Relaxed point defects in ZnGaSbTe (R3m)

Each is one defect in a periodic cell, named by the atoms that it adds and removes. Nearby atoms may have rearranged, and its site needn't be the most stable one. Unless it was free, the lattice is the bulk crystal's, which may come from another functional.

Ga in place of one Sb atom (Ga13Sb11Te12Zn12, charge -1, atomic moments summing to 0.6 μB), loosely relaxed in r2SCAN+rVV10:
48
Lattice="-8.6107 2.4857 -7.0605 -2.1527 -8.6999 -7.0605 -10.7634 1.2428 7.0605" pbc="T T T"
Ga -10.772 -6.219 -11.519
Ga -10.732 -3.939 -10.737
Te -4.295 -7.463 -7.984
Te -15.059 -3.732 -8.001
Te -10.747 -3.732 -8.021
Te -6.458 -3.732 -7.994
Te -8.612 0.008 -7.992
Zn -17.221 -4.963 -7.056
Zn -12.892 -4.981 -7.089
Zn -8.63 -4.987 -7.059
Zn -10.761 -1.269 -7.072
Zn -4.311 -4.978 -7.044
Zn -6.476 -1.251 -7.048
Zn -8.673 2.445 -6.914
Sb -12.906 -4.981 -4.463
Sb -15.067 -1.24 -4.463
Sb -10.774 -1.226 -4.463
Sb -12.914 2.473 -4.463
Sb -17.232 -4.987 -4.444
Sb -8.589 -4.959 -4.438
Sb -4.236 -4.989 -4.437
Sb -19.399 -1.248 -4.446
Sb -6.45 -1.173 -4.44
Ga -10.649 1.315 -3.757
Ga -6.621 1.376 -3.682
Ga -15.067 -6.211 -3.609
Ga -10.747 -6.208 -3.583
Ga -6.418 -6.213 -3.634
Ga -17.229 -2.487 -3.622
Ga -12.912 -2.489 -3.617
Ga -4.332 -2.493 -3.644
Ga -8.597 -2.45 -3.632
Ga -15.07 1.25 -3.611
Te -4.293 -2.479 -0.954
Te -10.737 1.262 -1.009
Te -6.455 1.252 -0.962
Te -10.803 -6.24 -0.891
Te -12.903 -2.486 -0.94
Te -8.604 -2.476 -0.94
Te -15.064 1.245 -0.936
Zn -10.75 -3.74 0.003
Zn -6.451 -3.726 -0.02
Zn -12.884 0.016 -0.039
Zn -8.61 0.026 -0.029
Zn -4.329 0.011 -0.014
Sb -12.917 0.003 2.586
Sb -8.615 0.012 2.595
Ga -10.765 -1.247 3.441

Ga in place of one Zn atom (Ga25Sb24Te24Zn23, charge +1), relaxed in r2SCAN+rVV10:
96
Lattice="4.3053 -12.4285 -7.0605 8.6107 -9.9428 7.0605 -10.7634 -11.1856 0" pbc="T T T"
Ga 4.311 -12.426 -7.026
Sb -2.132 -23.609 -4.459
Sb -4.29 -19.878 -4.458
Sb 0.008 -19.885 -4.467
Sb -2.151 -16.154 -4.467
Sb 2.156 -16.178 -4.455
Sb 6.459 -16.18 -4.458
Sb -0.015 -12.415 -4.456
Sb 2.136 -8.697 -4.453
Sb 4.303 -12.434 -4.39
Ga -4.255 -24.884 -3.608
Ga 0.02 -24.862 -3.599
Ga -6.457 -21.076 -3.608
Ga -2.14 -21.121 -3.603
Ga 2.155 -21.129 -3.608
Ga -4.301 -17.385 -3.6
Ga -0.011 -17.402 -3.601
Ga 4.306 -17.415 -3.591
Ga -2.161 -13.672 -3.599
Ga 2.103 -13.698 -3.612
Ga -0.016 -9.931 -3.594
Te 2.165 -13.666 -0.951
Te 2.153 -28.582 -0.945
Te 0.003 -24.855 -0.935
Te 4.311 -24.855 -0.94
Te -2.142 -21.129 -0.939
Te 2.162 -21.13 -0.942
Te 6.47 -21.124 -0.943
Te 10.767 -21.131 -0.932
Te -4.297 -17.405 -0.935
Te 0.008 -17.404 -0.939
Te 4.304 -17.406 -0.929
Te 8.613 -17.408 -0.933
Te -6.453 -13.673 -0.941
Te -2.142 -13.673 -0.937
Te 6.455 -13.674 -0.943
Te 4.306 -9.952 -0.945
Te -4.309 -9.938 -0.94
Te -0.003 -9.94 -0.934
Te -2.143 -6.204 -0.944
Te 2.153 -6.213 -0.938
Te -0.006 -2.482 -0.939
Zn 0.01 -29.797 0.012
Zn 4.291 -29.805 0.006
Zn -2.147 -26.099 -0.004
Zn 2.158 -26.093 -0.012
Zn 6.453 -26.108 -0.011
Zn -4.296 -22.371 -0.022
Zn 0.011 -22.369 -0.018
Zn 4.314 -22.371 -0.013
Zn 8.587 -22.395 0.009
Zn 2.154 -18.651 -0.001
Zn -6.449 -18.647 -0.006
Zn -2.142 -18.646 -0.014
Zn 6.457 -18.645 -0.004
Zn -8.586 -14.921 0.002
Zn -4.292 -14.918 -0.015
Zn 0.014 -14.918 -0.016
Zn 4.305 -14.921 -0.01
Zn -6.436 -11.205 0.004
Zn -2.152 -11.189 -0.01
Zn 2.15 -11.186 -0.011
Zn -4.298 -7.453 -0.011
Zn 0 -7.457 -0.007
Zn -2.187 -3.731 0.01
Sb 2.161 -26.099 2.592
Sb 0.016 -22.379 2.595
Sb 4.311 -22.368 2.593
Sb -2.148 -18.63 2.599
Sb 2.161 -18.638 2.612
Sb 6.452 -18.636 2.6
Sb -4.298 -14.915 2.59
Sb 0.009 -14.907 2.59
Sb 4.3 -14.918 2.596
Sb 8.611 -14.919 2.611
Sb -2.146 -11.187 2.595
Sb 2.153 -11.189 2.594
Sb 6.449 -11.197 2.591
Sb 0.002 -7.464 2.597
Sb 4.306 -7.464 2.611
Ga -2.149 -23.6 3.417
Ga -4.289 -19.894 3.421
Ga -0.002 -19.888 3.413
Ga -2.142 -16.139 3.448
Ga 4.295 -12.433 3.447
Ga 0.011 -27.329 3.456
Ga 2.169 -23.614 3.453
Ga 4.309 -19.885 3.457
Ga -6.438 -16.159 3.461
Ga 2.149 -16.149 3.458
Ga 6.45 -16.149 3.453
Ga 0.003 -12.424 3.455
Ga 2.15 -8.705 3.453
Te -0.001 -19.886 6.115
Te 2.151 -16.171 6.121
Te 4.3 -12.431 6.113

Sb in place of one Ga atom (Ga23Sb25Te24Zn24, charge +2), relaxed in r2SCAN+rVV10:
96
Lattice="4.3053 -12.4285 -7.0605 8.6107 -9.9428 7.0605 -10.7634 -11.1856 0" pbc="T T T"
Sb -2.147 -23.605 -4.461
Sb -4.3 -19.874 -4.458
Sb -0.002 -19.881 -4.461
Sb 6.464 -16.144 -4.467
Sb 4.311 -12.42 -4.461
Sb 2.16 -8.697 -4.465
Sb -2.151 -16.152 -4.449
Sb 2.143 -16.149 -4.447
Sb -0.004 -12.434 -4.446
Ga -0.008 -24.852 -3.6
Ga -4.299 -24.843 -3.62
Ga -6.45 -21.117 -3.622
Ga -2.155 -21.12 -3.612
Ga 2.141 -21.122 -3.592
Ga -4.31 -17.392 -3.601
Ga -0.005 -17.4 -3.6
Ga 4.315 -17.379 -3.621
Ga -2.165 -13.664 -3.599
Ga 2.165 -13.655 -3.611
Ga 0.013 -9.932 -3.615
Te 4.306 -17.409 -0.952
Te 2.162 -28.58 -0.935
Te 0.004 -24.848 -0.939
Te 4.291 -24.843 -0.923
Te -2.135 -21.12 -0.941
Te 2.146 -21.118 -0.936
Te 6.444 -21.119 -0.919
Te 10.781 -21.119 -0.924
Te -4.294 -17.395 -0.938
Te 0.001 -17.395 -0.939
Te 8.618 -17.399 -0.94
Te -6.447 -13.667 -0.933
Te -2.149 -13.668 -0.939
Te 2.154 -13.674 -0.936
Te 6.48 -13.676 -0.942
Te -4.299 -9.948 -0.931
Te 0 -9.94 -0.945
Te 4.315 -9.929 -0.944
Te -2.148 -6.221 -0.924
Te 2.162 -6.21 -0.936
Te 0.015 -2.477 -0.925
Zn -4.298 -22.372 -0.101
Zn 4.32 -14.909 -0.099
Zn 2.17 -11.184 -0.093
Zn 0.007 -29.807 -0.006
Zn 4.298 -29.831 0.002
Zn -2.128 -26.105 -0.019
Zn 2.136 -26.101 0
Zn 6.383 -26.135 0.015
Zn 0.008 -22.374 -0.009
Zn 4.28 -22.357 0.007
Zn 8.613 -22.286 0.016
Zn -6.442 -18.629 -0.023
Zn -2.147 -18.637 -0.016
Zn 2.146 -18.635 -0.016
Zn 6.468 -18.618 -0.007
Zn -8.585 -14.916 -0.009
Zn -4.295 -14.914 -0.012
Zn -0.005 -14.915 -0.024
Zn -10.737 -11.175 -0.003
Zn -6.446 -11.189 -0.004
Zn -2.146 -11.192 -0.014
Zn -4.301 -7.475 -0.001
Zn 0.025 -7.458 -0.013
Zn -2.081 -3.762 0.016
Sb 4.315 -15.115 2.533
Sb 1.985 -11.079 2.542
Sb 6.623 -11.086 2.536
Sb 2.159 -26.091 2.599
Sb 0.016 -22.362 2.596
Sb 4.3 -22.37 2.605
Sb 2.153 -18.662 2.592
Sb 6.451 -18.66 2.596
Sb -2.138 -18.632 2.592
Sb -4.3 -14.903 2.591
Sb -0.012 -14.925 2.583
Sb 8.641 -14.926 2.587
Sb -2.166 -11.174 2.592
Sb -0.021 -7.451 2.594
Sb 4.306 -7.427 2.585
Sb 4.303 -12.429 3.415
Ga 0.03 -27.348 3.468
Ga -2.08 -23.656 3.494
Ga 2.157 -23.616 3.474
Ga -0.006 -19.883 3.476
Ga 4.3 -19.891 3.477
Ga -4.312 -19.792 3.495
Ga 2.083 -16.196 3.494
Ga 6.545 -16.192 3.495
Ga -6.452 -16.124 3.459
Ga -2.17 -16.148 3.471
Ga -0.073 -12.471 3.496
Ga 2.158 -8.602 3.501
Te 0.017 -19.881 6.128
Te 2.158 -16.166 6.135
Te 4.303 -12.421 6.238

Te in place of one Sb atom (Ga24Sb23Te25Zn24, charge +1), relaxed in r2SCAN+rVV10:
96
Lattice="4.3053 -12.4285 -7.0605 8.6107 -9.9428 7.0605 -10.7634 -11.1856 0" pbc="T T T"
Sb -2.133 -23.591 -4.473
Sb -4.279 -19.876 -4.476
Sb 0.009 -19.881 -4.47
Sb -2.153 -16.159 -4.473
Sb 2.161 -16.191 -4.477
Sb 6.444 -16.192 -4.474
Sb -0.024 -12.411 -4.479
Sb 2.122 -8.696 -4.482
Te 4.301 -12.431 -4.444
Ga -4.21 -24.914 -3.581
Ga 0.004 -24.865 -3.596
Ga -2.137 -21.112 -3.583
Ga 2.146 -21.135 -3.597
Ga -6.46 -21.017 -3.578
Ga -4.307 -17.383 -3.596
Ga -0.013 -17.397 -3.597
Ga 4.301 -17.427 -3.582
Ga -2.167 -13.676 -3.602
Ga 2.055 -13.728 -3.585
Ga -0.023 -9.931 -3.592
Te 2.154 -28.577 -0.944
Te -0.004 -24.852 -0.935
Te 4.305 -24.856 -0.941
Te -2.144 -21.127 -0.929
Te 2.15 -21.132 -0.936
Te 6.449 -21.129 -0.942
Te 10.755 -21.123 -0.923
Te -4.298 -17.407 -0.934
Te 0.002 -17.403 -0.936
Te 4.295 -17.412 -0.927
Te 8.596 -17.393 -0.944
Te -6.447 -13.678 -0.939
Te -2.146 -13.671 -0.941
Te 2.158 -13.667 -0.937
Te 6.441 -13.666 -0.934
Te 4.304 -9.959 -0.93
Te -4.303 -9.945 -0.94
Te -0.01 -9.944 -0.935
Te -2.149 -6.22 -0.944
Te 2.156 -6.226 -0.943
Te 0.003 -2.506 -0.929
Zn -0.006 -29.806 -0.032
Zn 4.305 -29.816 -0.022
Zn -2.154 -26.092 -0.009
Zn 2.153 -26.094 -0.015
Zn 6.453 -26.103 -0.015
Zn -4.29 -22.364 0.001
Zn 0.004 -22.372 -0.002
Zn 4.3 -22.375 -0.011
Zn 8.594 -22.374 -0.026
Zn 2.141 -18.654 0.002
Zn -6.448 -18.644 -0.006
Zn -2.147 -18.643 -0.002
Zn 6.453 -18.647 -0.01
Zn -8.591 -14.928 -0.023
Zn -4.293 -14.92 -0.015
Zn -0.003 -14.922 -0.01
Zn 4.299 -14.932 -0.001
Zn -6.441 -11.198 -0.019
Zn -2.158 -11.192 -0.006
Zn 2.135 -11.181 0
Zn -4.303 -7.46 -0.015
Zn 0.002 -7.46 -0.01
Zn -2.164 -3.739 -0.024
Sb 2.158 -26.096 2.588
Sb 0.009 -22.374 2.603
Sb 4.304 -22.367 2.593
Sb -2.151 -18.637 2.604
Sb 2.141 -18.646 2.609
Sb 6.443 -18.642 2.595
Sb -4.301 -14.914 2.589
Sb 0 -14.913 2.594
Sb 4.295 -14.914 2.602
Sb 8.602 -14.913 2.602
Sb -2.162 -11.188 2.598
Sb 2.143 -11.191 2.603
Sb 6.451 -11.192 2.608
Sb -0.008 -7.472 2.596
Sb 4.305 -7.469 2.605
Ga 0.008 -27.326 3.45
Ga -2.147 -23.604 3.453
Ga 2.159 -23.612 3.456
Ga -4.295 -19.885 3.457
Ga -0.01 -19.889 3.459
Ga 4.293 -19.884 3.456
Ga -6.442 -16.158 3.451
Ga 2.143 -16.157 3.455
Ga 6.449 -16.153 3.452
Ga -2.151 -16.149 3.451
Ga -0.011 -12.43 3.458
Ga 4.295 -12.427 3.457
Ga 2.147 -8.703 3.455
Te 0.013 -19.885 6.138
Te 2.156 -16.159 6.12
Te 4.3 -12.43 6.123
Zn -2.149 -21.137 6.966

Sb in place of one Te atom (Ga24Sb25Te23Zn24, charge -1), relaxed in r2SCAN+rVV10:
96
Lattice="4.3053 -12.4285 -7.0605 8.6107 -9.9428 7.0605 -10.7634 -11.1856 0" pbc="T T T"
Sb -2.153 -23.61 -4.457
Sb -4.316 -19.879 -4.456
Sb 0.009 -19.872 -4.465
Sb -2.161 -16.162 -4.486
Sb 2.17 -16.167 -4.486
Sb 6.453 -16.165 -4.458
Sb 0.002 -12.416 -4.49
Sb 4.291 -12.433 -4.465
Sb 2.142 -8.699 -4.458
Ga -4.313 -24.854 -3.61
Ga 0.005 -24.852 -3.605
Ga -6.466 -21.13 -3.603
Ga -2.146 -21.111 -3.614
Ga 2.158 -21.121 -3.604
Ga -4.295 -17.389 -3.59
Ga 0.003 -17.373 -3.617
Ga 4.297 -17.403 -3.589
Ga -2.133 -13.675 -3.62
Ga 2.132 -13.682 -3.618
Ga -0.008 -9.95 -3.595
Te 2.154 -28.577 -0.931
Te -0.015 -24.855 -0.935
Te 4.297 -24.87 -0.928
Te -2.145 -21.129 -0.947
Te 2.163 -21.13 -0.935
Te 6.463 -21.118 -0.927
Te 10.757 -21.121 -0.926
Te -4.309 -17.41 -0.918
Te 0.005 -17.397 -0.939
Te 4.311 -17.401 -0.926
Te 8.611 -17.398 -0.934
Te -6.441 -13.671 -0.939
Te -2.14 -13.669 -0.942
Te 2.156 -13.668 -0.946
Te 6.448 -13.672 -0.94
Te 4.305 -9.95 -0.934
Te -4.297 -9.937 -0.934
Te 0.003 -9.941 -0.931
Te -2.136 -6.216 -0.931
Te 2.155 -6.218 -0.932
Te 0.012 -2.503 -0.929
Zn 0.003 -29.83 -0.007
Zn 4.303 -29.836 -0.006
Zn 2.145 -26.091 -0.002
Zn 6.522 -26.066 -0.047
Zn 8.605 -22.451 -0.047
Zn -4.298 -22.371 0
Zn 0.009 -22.368 -0.003
Zn 4.322 -22.382 -0.013
Zn -2.142 -18.645 -0.003
Zn 2.156 -18.642 -0.002
Zn 6.458 -18.647 -0.001
Zn -8.599 -14.914 -0.008
Zn -4.289 -14.916 -0.007
Zn 0.011 -14.913 0.002
Zn 4.296 -14.918 0.001
Zn 8.599 -14.913 0.005
Zn -6.45 -11.182 -0.007
Zn -2.145 -11.186 0
Zn 2.149 -11.191 0.001
Zn -0.002 -7.461 0
Zn 4.302 -7.467 0.01
Zn -4.302 -7.441 -0.016
Zn -2.214 -3.691 -0.043
Sb 2.151 -26.104 2.609
Sb -0.005 -22.375 2.605
Sb 4.316 -22.369 2.599
Sb -2.161 -18.643 2.605
Sb 2.151 -18.633 2.607
Sb 6.463 -18.636 2.605
Sb -4.303 -14.918 2.604
Sb 0.012 -14.91 2.612
Sb 4.304 -14.879 2.598
Sb 8.592 -14.909 2.615
Sb -2.141 -11.189 2.61
Sb 2.182 -11.206 2.595
Sb 6.423 -11.207 2.598
Sb 0.012 -7.459 2.607
Sb 4.302 -7.477 2.618
Ga -0.012 -27.335 3.458
Ga -2.174 -23.595 3.465
Ga 2.159 -23.605 3.45
Ga -4.302 -19.91 3.468
Ga -0.001 -19.88 3.454
Ga 4.307 -19.877 3.455
Ga -6.459 -16.164 3.456
Ga -2.142 -16.151 3.458
Ga 2.175 -16.143 3.47
Ga 6.429 -16.147 3.467
Ga 0.023 -12.416 3.471
Ga 2.147 -8.73 3.472
Ga 4.298 -12.428 3.586
Te -0.003 -19.896 6.124
Te 2.137 -16.162 6.132
Sb 4.305 -12.434 6.161
Zn 8.6 -9.954 7.043

Zn in place of one Ga atom (Ga23Sb24Te24Zn25, charge -1), relaxed in r2SCAN+rVV10:
96
Lattice="4.3053 -12.4285 -7.0605 8.6107 -9.9428 7.0605 -10.7634 -11.1856 0" pbc="T T T"
Sb -2.163 -23.618 -4.457
Sb -4.312 -19.886 -4.459
Sb 0.005 -19.879 -4.472
Sb -2.162 -16.165 -4.46
Sb 2.166 -16.162 -4.459
Sb 6.455 -16.162 -4.462
Sb 0.005 -12.417 -4.463
Sb 4.297 -12.433 -4.464
Sb 2.149 -8.703 -4.463
Ga -4.316 -24.861 -3.599
Ga -0.006 -24.858 -3.611
Ga -6.465 -21.129 -3.6
Ga -2.149 -21.12 -3.617
Ga 2.16 -21.125 -3.625
Ga -4.312 -17.396 -3.6
Ga 0.004 -17.39 -3.609
Ga 4.306 -17.409 -3.608
Ga -2.141 -13.67 -3.608
Ga 2.144 -13.674 -3.603
Ga -0.005 -9.938 -3.606
Te 4.307 -24.866 -0.951
Te -2.148 -21.134 -0.952
Te 2.162 -21.141 -0.953
Te 6.468 -21.138 -0.952
Te -2.157 -6.204 -0.953
Te 2.156 -28.594 -0.942
Te -0.001 -24.862 -0.941
Te 10.76 -21.133 -0.95
Te -4.308 -17.409 -0.931
Te 0.008 -17.404 -0.939
Te 4.314 -17.408 -0.947
Te 8.612 -17.404 -0.944
Te -6.458 -13.672 -0.943
Te -2.151 -13.67 -0.938
Te 2.153 -13.668 -0.946
Te 6.452 -13.677 -0.941
Te 4.297 -9.953 -0.94
Te -4.307 -9.943 -0.949
Te -0.007 -9.934 -0.946
Te 2.152 -6.214 -0.944
Te -0.004 -2.489 -0.947
Zn 4.314 -29.834 -0.009
Zn 2.161 -26.104 -0.013
Zn 6.476 -26.098 -0.009
Zn -4.297 -22.369 0.016
Zn 0.008 -22.374 -0.008
Zn 4.322 -22.383 -0.015
Zn 8.611 -22.403 -0.009
Zn 2.165 -18.655 -0.01
Zn 6.462 -18.66 -0.014
Zn 10.766 -18.656 -0.012
Zn -2.146 -18.649 -0.006
Zn -4.305 -14.917 -0.008
Zn 0.008 -14.914 -0.002
Zn 4.297 -14.934 0.014
Zn 8.604 -14.917 -0.004
Zn -6.457 -11.186 -0.006
Zn -2.152 -11.181 -0.007
Zn 2.128 -11.182 0.021
Zn 4.298 -7.469 -0.003
Zn -4.304 -7.449 -0.022
Zn -0.016 -7.445 -0.022
Zn -2.172 -3.715 -0.003
Zn 2.143 -3.724 -0.012
Sb 2.146 -26.103 2.597
Sb 0.006 -22.38 2.602
Sb 4.317 -22.374 2.597
Sb -2.156 -18.633 2.603
Sb 2.148 -18.644 2.599
Sb 6.467 -18.645 2.592
Sb -4.311 -14.922 2.599
Sb 0.008 -14.911 2.606
Sb 4.308 -14.872 2.603
Sb 8.598 -14.914 2.603
Sb -2.16 -11.195 2.601
Sb 2.198 -11.216 2.61
Sb 6.423 -11.214 2.609
Sb 0.006 -7.454 2.584
Sb 4.303 -7.475 2.602
Ga -0.016 -27.338 3.446
Ga -2.171 -23.592 3.431
Ga 2.161 -23.61 3.446
Ga -4.294 -19.918 3.426
Ga -0.002 -19.884 3.442
Ga 4.31 -19.879 3.439
Ga -6.463 -16.174 3.445
Ga 6.421 -16.151 3.428
Ga -2.143 -16.145 3.446
Ga 2.188 -16.148 3.427
Ga 0.024 -12.402 3.427
Ga 2.139 -8.739 3.425
Zn 4.314 -12.434 3.508
Te 0 -19.892 6.114
Te 2.148 -16.161 6.11
Te 4.304 -12.437 6.142
Zn 8.603 -9.947 7.048
